Relaxed surfaces of AgCdAlTe3 (Cc)

Miller indices refer to the conventional cell with roughly a = 7.8 Å, b = 13.5 Å, c = 7.8 Å, beta = 109.5°. A slab's termination, or an adsorbate's site, needn't be the most stable one. Unless it was free, the lattice is the bulk crystal's, which may come from another functional.

A (010) slab (4 Ag, 4 Al, 4 Cd and 12 Te atoms), relaxed in r2SCAN:
24
Lattice="7.8452 0 0 -2.7909 7.3378 0 0 0 25.5508" pbc="T T F"
Te -0.181 2.874 7.087
Te 2.326 6.483 7.124
Cd 7.523 0.246 7.887
Ag 2.227 3.866 7.916
Al -1.21 3.555 9.347
Al 1.278 7.234 9.348
Te 4.08 2.605 9.464
Te -1.241 6.268 9.487
Te 2.476 6.453 11.544
Te -0.14 2.753 11.573
Ag -2.721 7.337 11.623
Cd 2.504 3.626 11.655
Ag -1.325 3.668 13.928
Cd 1.109 7.295 13.895
Te 3.871 2.784 14.006
Te -1.535 6.422 13.978
Te 0.154 2.599 16.064
Te 2.685 6.274 16.086
Al 2.674 3.566 16.202
Al -2.606 7.224 16.204
Ag 3.622 0.198 17.634
Cd 6.128 3.915 17.663
Te 3.721 2.814 18.427
Te -1.577 6.543 18.463

A (101) slab (10 Ag, 10 Al, 10 Cd and 30 Te atoms), relaxed in r2SCAN with the first 12 atoms held:
60
Lattice="12.9217 0 0 0 13.4491 0 0 0 23.4145" pbc="T T F"
Cd 9.789 1.149 11.671
Ag 3.216 1.17 11.744
Te 1.473 3.362 11.711
Te 7.934 3.363 11.711
Cd 3.328 5.575 11.671
Ag 9.677 5.554 11.744
Te 8.203 7.917 11.655
Al 3.155 10.093 11.713
Al 9.616 10.08 11.713
Te 1.743 12.256 11.655
Te 1.709 7.922 11.759
Te 8.17 12.252 11.759
Te 8.177 7.893 6.754
Te 1.716 12.281 6.754
Te 1.592 8.084 7.094
Te 8.053 12.089 7.094
Te 7.804 3.252 7.265
Te 1.343 3.472 7.265
Cd 2.764 1.183 7.826
Cd 9.225 5.542 7.826
Al 9.102 9.927 7.949
Al 2.641 10.247 7.949
Ag 9.235 1.007 7.955
Ag 2.774 5.717 7.955
Ag 6.878 7.9 9.212
Ag 0.417 12.273 9.212
Te 11.536 1.054 9.44
Te 5.075 5.671 9.44
Cd 0.049 7.813 9.41
Cd 6.51 12.361 9.41
Te 4.941 1.248 9.539
Al 12.892 3.29 9.453
Al 6.431 3.434 9.453
Te 11.402 5.476 9.539
Te 4.718 10.051 9.544
Te 11.179 10.123 9.544
Te 5.155 1.024 13.854
Te 11.616 5.7 13.854
Cd 6.437 7.817 13.891
Te 11.179 10.017 13.871
Te 4.718 10.157 13.871
Cd 12.898 12.356 13.891
Te 11.341 1.259 14.015
Al 6.423 3.314 13.964
Al 12.884 3.41 13.964
Te 4.88 5.466 14.015
Ag 0.617 7.812 14.316
Ag 7.078 12.362 14.316
Cd 2.861 1.102 15.356
Cd 9.322 5.623 15.356
Al 2.663 9.94 15.498
Al 9.124 10.234 15.498
Ag 9.084 1.049 15.628
Ag 2.624 5.676 15.628
Te 1.361 3.286 16.136
Te 7.822 3.439 16.136
Te 8.046 8.002 16.235
Te 1.585 12.171 16.235
Te 1.754 7.995 16.787
Te 8.214 12.179 16.787

A (13-3) slab (10 Ag, 10 Al, 10 Cd and 30 Te atoms), relaxed in r2SCAN with the first 12 atoms held:
60
Lattice="13.4033 0 0 -4.5079 12.7821 0 0 0 23.6661" pbc="T T F"
Te 3.181 2.849 11.719
Te 10.711 0.826 11.796
Ag 5.446 1.201 11.816
Cd 3.896 5.609 11.813
Te 1.658 7.261 11.823
Cd 9.818 7.699 11.785
Te 7.536 9.29 11.75
Al 11.414 3.337 11.903
Te 9.186 4.885 11.946
Al 2.452 9.719 11.896
Te 0.231 11.277 11.947
Ag 8.441 11.923 11.866
Te 1.466 7.074 6.639
Te 10.425 0.735 6.887
Te 9.157 5.221 6.928
Te 0.257 11.595 7.199
Te 7.428 9.168 7.439
Te 3.055 2.79 7.505
Cd 10.966 3.247 7.821
Cd 3.383 5.669 7.88
Ag 1.95 9.434 7.859
Ag 7.828 11.911 7.927
Al 9.333 7.499 8.035
Al 5.008 1.146 8.175
Ag 0.671 6.833 9.231
Cd 9.224 0.275 9.347
Ag 7.944 4.687 9.365
Te -2.001 8.112 9.438
Cd -1.291 10.908 9.439
Te 6.949 1.996 9.563
Te 5.531 6.164 9.596
Te -3.534 12.58 9.613
Al 1.606 2.306 9.679
Te -0.5 3.997 9.748
Al 6.074 8.734 9.662
Te 3.876 10.275 9.684
Te -0.624 3.978 14.023
Te -1.87 8.169 14.016
Te 3.953 10.293 13.962
Te 6.909 1.852 14.092
Cd 1.697 2.427 14.104
Te 5.548 5.985 14.149
Te -3.386 12.315 14.135
Cd 9.235 0.308 14.17
Al 7.715 4.306 14.193
Ag 6.349 8.778 14.229
Al -1.219 10.708 14.181
Ag 0.515 6.567 14.304
Ag 10.852 3.044 15.728
Al 3.612 5.238 15.744
Cd 9.445 7.483 15.709
Cd 1.985 9.453 15.723
Al 8.054 11.601 15.686
Ag 4.913 1.03 15.757
Te 8.886 4.858 16.422
Te -0.065 11.186 16.432
Te 10.781 0.424 16.535
Te 3.064 2.897 16.543
Te 1.902 6.865 16.71
Te 7.607 9.305 16.673

A (33-1) slab (10 Ag, 10 Al, 10 Cd and 30 Te atoms), relaxed in r2SCAN with the first 12 atoms held:
60
Lattice="7.785 0 0 -0.2658 22.018 0 0 0 23.687" pbc="T T F"
Te 0.93 2.794 11.717
Te 5.951 6.462 11.789
Cd 0.809 11.047 11.768
Te 0.844 13.868 11.791
Cd 5.906 14.716 11.796
Ag 1.027 0.031 11.872
Ag 6.087 3.7 11.922
Al 3.513 7.309 11.921
Te 5.858 17.536 11.868
Al 3.369 18.318 11.928
Te 3.502 10.022 11.97
Te 3.368 21.031 11.97
Te 6.162 6.616 6.801
Te 6.106 17.654 6.769
Te 3.298 10.282 7.009
Te 3.074 21.225 7.137
Te 1.061 2.919 7.498
Te 0.964 13.898 7.488
Ag 3.806 18.549 7.84
Cd 3.878 7.707 7.871
Ag 6.236 15.207 7.898
Cd 6.318 4.221 8.029
Al 1.309 0.361 8.108
Al 1.268 11.39 8.097
Ag 7.102 7.286 9.33
Cd 7.042 18.123 9.272
Te 7.275 10.13 9.44
Cd 4.489 21.956 9.424
Ag 4.497 10.976 9.454
Te 4.565 13.779 9.555
Te 7.183 21.108 9.568
Te 4.671 2.786 9.716
Al 2.258 3.792 9.714
Al 2.161 14.752 9.674
Te 2.093 17.458 9.724
Te 2.139 6.467 9.752
Cd 2.169 3.796 14.019
Te 2.035 17.376 13.954
Te 7.102 20.9 13.986
Te 4.829 2.543 14.147
Te 2.235 6.576 14.082
Cd 7.233 7.39 14.133
Te 7.309 10.203 14.144
Te 4.702 13.67 14.186
Al 4.707 21.863 14.167
Al 4.786 10.933 14.259
Ag 1.882 14.495 14.327
Ag 7.09 18.063 14.368
Cd 1.326 0.196 15.616
Al 6.524 3.807 15.643
Cd 3.861 18.394 15.713
Ag 4.111 7.714 15.786
Ag 1.379 11.482 15.761
Al 6.444 14.776 15.815
Te 3.545 21.162 16.388
Te 0.969 2.83 16.459
Te 6.257 6.154 16.519
Te 3.744 10.306 16.484
Te 0.798 13.93 16.801
Te 6.058 17.143 16.77
